Relaxed surfaces of IrPd4Li3Zn4In4 (Fm-3m)

Miller indices refer to the conventional cell with roughly a = 12.6 Å. A slab's termination, or an adsorbate's site, needn't be the most stable one. Unless it was free, the lattice is the bulk crystal's, which may come from another functional.

A (111) slab (16 In, 4 Ir, 12 Li, 16 Pd and 16 Zn atoms), relaxed in r2SCAN+rVV10 with the first 28 atoms held:
64
Lattice="8.8765 0 0 -4.4382 7.6872 0 0 0 28.7253" pbc="T T F"
Zn 0 0 11.538
In -2.205 3.852 11.584
In 2.205 3.852 11.584
In 0 7.67 11.584
Pd 0 2.562 12.496
Ir 4.438 2.562 12.496
Pd -2.219 6.406 12.496
Pd 2.219 6.406 12.496
In 2.205 1.273 13.408
In 6.672 1.273 13.408
In 4.438 5.142 13.408
Zn 0 5.125 13.454
Pd 0 0 14.308
Li -2.085 3.921 14.418
Li 2.085 3.921 14.418
Li 0 7.532 14.418
Zn 0 2.612 15.231
In 4.438 2.562 15.231
Zn -2.177 6.381 15.231
Zn 2.177 6.381 15.231
Pd 2.219 1.281 16.12
Pd 6.657 1.281 16.12
Ir 0 5.125 16.12
Pd 4.438 5.125 16.12
In 0 0 17.008
Zn -2.177 3.868 17.008
Zn 2.177 3.868 17.008
Zn 0 7.638 17.008
Li 0 2.274 7.13
Li -2.469 6.55 7.13
Li 2.469 6.55 7.13
In 0 5.125 7.818
Zn 2.163 1.249 8.312
Zn 6.713 1.249 8.312
Zn 4.438 5.189 8.312
Pd -2.164 3.875 8.868
Pd 2.164 3.875 8.868
Pd 0 7.624 8.868
Ir 0 0 8.97
In 4.438 2.562 9.496
Zn 0 2.547 9.767
Zn -2.232 6.414 9.767
Zn 2.232 6.414 9.767
Li 2.117 1.222 10.723
Li 6.76 1.222 10.723
Pd 0 5.125 10.7
Li 4.438 5.243 10.723
Pd 4.438 2.562 17.888
Li 0 2.678 17.872
Li -2.119 6.348 17.872
Li 2.119 6.348 17.872
Zn 0 5.125 18.599
In 2.229 1.287 18.917
In 6.648 1.287 18.917
In 4.438 5.114 18.917
Pd -2.159 3.878 19.658
Pd 2.159 3.878 19.658
Pd 0 7.618 19.658
Ir 0 0 19.76
Zn 4.438 2.562 20.412
In 0 2.462 20.89
In -2.306 6.456 20.89
In 2.306 6.456 20.89
Pd 0 5.125 21.025

A (111) slab (16 In, 4 Ir, 12 Li, 16 Pd and 16 Zn atoms), relaxed in r2SCAN+rVV10 with the first 32 atoms held:
64
Lattice="8.8765 0 0 -4.4382 7.6872 0 0 0 29.689" pbc="T T F"
Zn 2.177 1.257 11.717
Zn 6.7 1.257 11.717
In 0 5.125 11.718
Zn 4.438 5.174 11.717
Ir 0 0 12.606
Pd 4.438 0 12.606
Pd -2.219 3.844 12.606
Pd 2.219 3.844 12.606
Zn 0 2.513 13.494
In 4.438 2.562 13.494
Zn -2.262 6.431 13.494
Zn 2.262 6.431 13.494
Li 2.084 1.203 14.308
Li 6.792 1.203 14.308
Li 4.438 5.28 14.308
Pd 0 5.125 14.418
Zn 0 0 15.271
In -2.205 3.852 15.318
In 2.205 3.852 15.318
In 0 7.67 15.318
Pd 0 2.562 16.229
Ir 4.438 2.562 16.229
Pd -2.219 6.406 16.229
Pd 2.219 6.406 16.229
In 2.205 1.273 17.141
In 6.672 1.273 17.141
In 4.438 5.142 17.141
Zn 0 5.125 17.188
Pd 0 0 18.041
Li -2.085 3.921 18.151
Li 2.085 3.921 18.151
Li 0 7.532 18.151
Pd 0 0 7.687
In 0 2.668 7.857
In -2.128 6.353 7.857
In 2.128 6.353 7.857
Ir 0 5.125 8.979
Pd 2.062 1.19 9.154
Pd 6.815 1.19 9.154
Pd 4.438 5.307 9.154
In 4.438 0.086 9.755
In 2.294 3.801 9.755
In 6.583 3.801 9.755
Zn 0 0 10.143
Pd 4.438 2.562 10.769
Li 0 2.474 10.861
Li -2.296 6.45 10.861
Li 2.296 6.45 10.861
Zn 0 2.546 18.99
Zn -2.233 6.414 18.99
Zn 2.233 6.414 18.99
In 4.438 2.562 19.197
Ir 0 5.125 19.726
Pd 2.195 1.267 19.904
Pd 6.681 1.267 19.904
Pd 4.438 5.152 19.904
Zn -2.192 3.859 20.562
Zn 2.192 3.859 20.562
Zn 0 7.656 20.562
In 0 0 20.813
Li 0 2.535 21.705
Li -2.243 6.42 21.705
Li 2.243 6.42 21.705
Zn 0 5.125 22.13

A (110) slab (24 In, 6 Ir, 18 Li, 24 Pd and 24 Zn atoms), relaxed in r2SCAN+rVV10 with the first 32 atoms held:
96
Lattice="8.8765 0 0 0 12.5532 0 0 0 25.5702" pbc="T T F"
Li 2.354 6.277 11.608
Li 6.523 6.277 11.608
Pd 2.219 3.138 11.743
Pd 6.657 3.138 11.743
In 0 4.697 11.728
Zn 4.438 4.738 11.7
Zn 4.438 7.816 11.7
In 0 7.856 11.728
Pd 2.219 9.415 11.743
Pd 6.657 9.415 11.743
Zn 0 1.539 11.785
In 4.438 1.579 11.757
Zn 0 11.014 11.785
In 4.438 10.974 11.757
Li 2.084 0 11.877
Li 6.792 0 11.877
Ir 0 0 13.962
Pd 4.438 0 13.962
Zn 2.177 1.539 13.962
Zn 6.7 1.539 13.962
Li 0 2.948 13.962
Pd 4.438 3.138 13.962
In 2.234 4.697 13.962
In 6.643 4.697 13.962
Ir 0 6.277 13.962
Pd 4.438 6.277 13.962
In 2.234 7.856 13.962
In 6.643 7.856 13.962
Pd 4.438 9.415 13.962
Li 0 9.605 13.962
Zn 2.177 11.014 13.962
Zn 6.7 11.014 13.962
Li 1.946 0 6.731
Li 6.93 0 6.731
In 4.438 1.604 7.113
In 0 4.722 7.118
Li 2.393 6.277 7.124
Li 6.483 6.277 7.124
In 0 7.831 7.118
In 4.438 10.949 7.113
Zn 0 1.966 7.309
Zn 0 10.588 7.309
Pd 2.282 3.275 7.412
Pd 6.595 3.275 7.412
Pd 2.282 9.278 7.412
Pd 6.595 9.278 7.412
Zn 4.438 4.646 7.62
Zn 4.438 7.907 7.62
Pd 0 0 8.909
In 2.185 1.544 9.437
In 6.692 1.544 9.437
In 2.185 11.01 9.437
In 6.692 11.01 9.437
Zn 2.233 4.785 9.488
Zn 6.644 4.785 9.488
Pd 0 6.277 9.471
Zn 2.233 7.768 9.488
Zn 6.644 7.768 9.488
Ir 4.438 0 9.606
Li 4.438 3.212 9.585
Ir 4.438 6.277 9.621
Li 4.438 9.341 9.585
Pd 0 3.145 9.656
Pd 0 9.408 9.656
Li 2.115 0 16.143
Li 6.761 0 16.143
Zn 0 1.504 16.078
Zn 0 11.05 16.078
In 4.438 1.604 16.206
Pd 2.19 3.096 16.19
Pd 6.687 3.096 16.19
Zn 4.438 4.566 16.203
In 0 4.71 16.192
Li 2.435 6.277 16.195
Li 6.442 6.277 16.195
In 0 7.843 16.192
Zn 4.438 7.987 16.203
Pd 2.19 9.457 16.19
Pd 6.687 9.457 16.19
In 4.438 10.949 16.206
Ir 4.438 6.277 18.009
Pd 0 0 18.195
Pd 0 3.009 18.203
Pd 0 9.544 18.203
Ir 4.438 0 18.317
Zn 2.235 4.858 18.315
Zn 6.641 4.858 18.315
Pd 0 6.277 18.343
Zn 2.235 7.695 18.315
Zn 6.641 7.695 18.315
In 2.234 1.586 18.668
In 6.642 1.586 18.668
In 2.234 10.967 18.668
In 6.642 10.967 18.668
Li 4.438 3.503 18.959
Li 4.438 9.05 18.959

A (331) slab (32 In, 8 Ir, 24 Li, 32 Pd and 32 Zn atoms), relaxed in r2SCAN+rVV10 with the first 44 atoms held:
128
Lattice="8.8765 0 0 4.4382 19.3458 0 0 0 25.8159" pbc="T T F"
Zn 2.262 5.629 11.079
Zn 6.615 5.629 11.079
In 4.438 15.286 11.098
Zn 8.876 15.253 11.135
Pd 8.876 4.073 11.446
Li 4.438 4.258 11.403
Li 6.792 13.777 11.577
Li 10.961 13.777 11.577
In 2.205 2.556 11.804
In 6.672 2.556 11.804
In 4.438 12.212 11.823
Zn 8.876 12.257 11.841
Ir 4.438 1.018 12.166
Pd 8.876 1.018 12.166
Pd 6.657 10.691 12.166
Pd 11.096 10.691 12.166
Zn 4.438 9.125 12.492
In 8.876 9.17 12.51
In 6.643 18.827 12.529
In 11.11 18.827 12.529
Li 2.354 7.606 12.755
Li 6.523 7.606 12.755
Li 8.876 17.124 12.93
Pd 4.438 17.309 12.886
Zn 4.438 6.129 13.198
In 8.876 6.096 13.234
Zn 6.7 15.753 13.253
Zn 11.053 15.753 13.253
Pd 2.219 4.582 13.606
Pd 6.657 4.582 13.606
Pd 4.438 14.255 13.606
Ir 8.876 14.255 13.606
Zn 8.876 3.035 14.014
In 4.438 3.068 13.978
Zn 6.7 12.757 13.959
Zn 11.053 12.757 13.959
Pd 4.438 11.2 14.326
Li 8.876 11.385 14.282
Li 2.085 1.558 14.457
Li 6.792 1.558 14.457
Zn 8.876 0.039 14.721
In 2.234 9.683 14.684
In 6.643 9.683 14.684
In 8.876 19.339 14.703
Li 8.871 2.731 7.095
In 4.436 11.187 7.516
Zn 8.876 10.991 7.745
Zn 2.155 1.227 7.773
Zn 6.715 1.222 7.769
Pd 8.872 19.221 7.944
In 8.876 8.099 8.02
Pd 2.264 9.562 8.064
Pd 6.61 9.562 8.064
Li 4.437 16.457 8.127
Ir 8.874 0.009 8.279
Zn 6.639 17.89 8.263
Zn 11.108 17.89 8.263
Li 2.395 6.575 8.463
Li 6.481 6.576 8.465
Zn 4.437 8.277 8.492
In 11.08 14.749 8.644
In 6.674 14.75 8.645
Pd 8.878 16.288 8.732
In 8.875 5.088 8.777
Zn 4.438 5.03 9.164
Pd 2.184 3.595 9.275
Pd 6.688 3.592 9.275
Ir 4.438 13.325 9.257
In 4.436 2.136 9.364
Pd 8.875 13.297 9.399
In 6.667 11.763 9.579
In 11.085 11.764 9.58
Zn 8.876 2.104 9.688
Li 2.064 0.465 10.061
Li 6.813 0.466 10.061
Pd 8.878 10.224 10.135
Li 4.439 10.068 10.159
Zn 2.24 8.55 10.393
Zn 6.637 8.552 10.395
Zn 4.437 18.192 10.447
In 8.877 18.328 10.412
Pd 8.874 7.11 10.679
Pd 6.684 16.742 10.734
Pd 11.068 16.741 10.735
Ir 4.437 7.092 10.791
Pd 4.439 8.14 15.015
Ir 8.877 8.159 14.994
Pd 6.682 17.798 15.047
Pd 11.071 17.797 15.046
Zn 8.879 16.251 15.316
In 4.438 16.371 15.387
In 2.21 6.669 15.481
In 6.667 6.67 15.48
Pd 4.439 5.085 15.604
Li 8.877 4.997 15.701
Li 6.74 14.802 15.694
Li 11.018 14.801 15.695
Zn 8.881 13.332 15.913
Zn 2.2 3.484 16.133
Zn 6.682 3.483 16.134
In 4.442 13.183 16.185
Ir 8.88 1.985 16.387
Pd 6.719 11.726 16.452
Pd 11.042 11.723 16.454
Pd 4.444 1.966 16.556
Zn 2.222 0.507 16.743
Zn 6.66 0.504 16.743
Zn 4.439 10.249 16.701
In 8.88 10.059 17.06
Pd 8.877 18.218 17.091
Zn 4.441 6.857 17.474
Li 4.442 18.763 17.627
Pd 8.881 15.293 17.7
Pd 2.187 5.436 17.819
Pd 6.696 5.436 17.818
In 8.88 7.077 17.85
Ir 4.443 15.33 17.792
In 6.655 16.916 17.836
In 11.106 16.92 17.835
Zn 8.879 4.042 17.927
Li 2.472 8.74 17.966
Li 6.412 8.737 17.961
Pd 8.88 12.496 18.186
In 4.442 4.039 18.332
In 6.569 13.798 18.449
In 11.192 13.797 18.447
Li 2 2.377 18.561
Li 6.883 2.375 18.561

A (100) slab (16 In, 4 Ir, 12 Li, 16 Pd and 16 Zn atoms), relaxed in r2SCAN+rVV10 with the first 24 atoms held:
64
Lattice="8.8765 0 0 0 8.8765 0 0 0 26.8932" pbc="T T F"
Ir 0 0 11.867
Pd 4.438 0 11.867
Li 2.084 2.084 11.867
Li 6.792 2.084 11.867
Pd 0 4.438 11.867
Ir 4.438 4.438 11.867
Li 2.084 6.792 11.867
Li 6.792 6.792 11.867
Zn 2.177 0 13.406
Zn 6.7 0 13.406
Zn 0 2.177 13.406
In 4.438 2.205 13.447
In 2.205 4.438 13.447
In 6.672 4.438 13.447
Zn 0 6.7 13.406
In 4.438 6.672 13.447
Li 0 0 14.815
Pd 4.438 0 15.005
Pd 2.219 2.219 15.005
Pd 6.657 2.219 15.005
Pd 0 4.438 15.005
Pd 2.219 6.657 15.005
Pd 6.657 6.657 15.005
Li 4.438 4.438 15.196
In 6.261 0.054 7.287
In 0.054 6.261 7.287
Li 4.794 4.794 7.899
Li 0.135 0.135 8.567
Pd 6.783 6.783 8.825
Pd 4.18 0 8.894
Pd 2.096 2.096 8.946
Pd 6.831 2.123 8.883
Pd 0 4.18 8.894
Pd 2.123 6.831 8.883
In 4.472 2.271 10.168
In 2.271 4.472 10.168
In 6.636 4.464 10.224
In 4.464 6.636 10.224
Zn 2.09 0.008 10.401
Zn 6.742 0.004 10.365
Zn 0.008 2.09 10.401
Zn 0.004 6.742 10.365
Zn 4.402 2.171 16.541
Zn 2.171 4.402 16.541
In 2.216 0.005 16.596
In 0.005 2.216 16.596
Zn 6.688 4.356 16.551
Zn 4.356 6.688 16.551
In 6.637 0.089 16.692
In 0.089 6.637 16.692
Ir 4.413 4.413 17.814
Li 6.608 6.608 17.988
Ir 0.016 0.016 18.25
Pd 8.846 4.401 18.205
Pd 4.401 8.846 18.205
Li 2.291 2.291 18.554
Zn 5.135 2.279 19.027
Zn 2.279 5.135 19.027
Zn 6.486 4.489 19.285
Zn 4.489 6.486 19.285
In 8.02 2.167 19.566
In 2.167 8.02 19.566
Li 8.722 6.481 19.801
Li 6.481 8.722 19.801
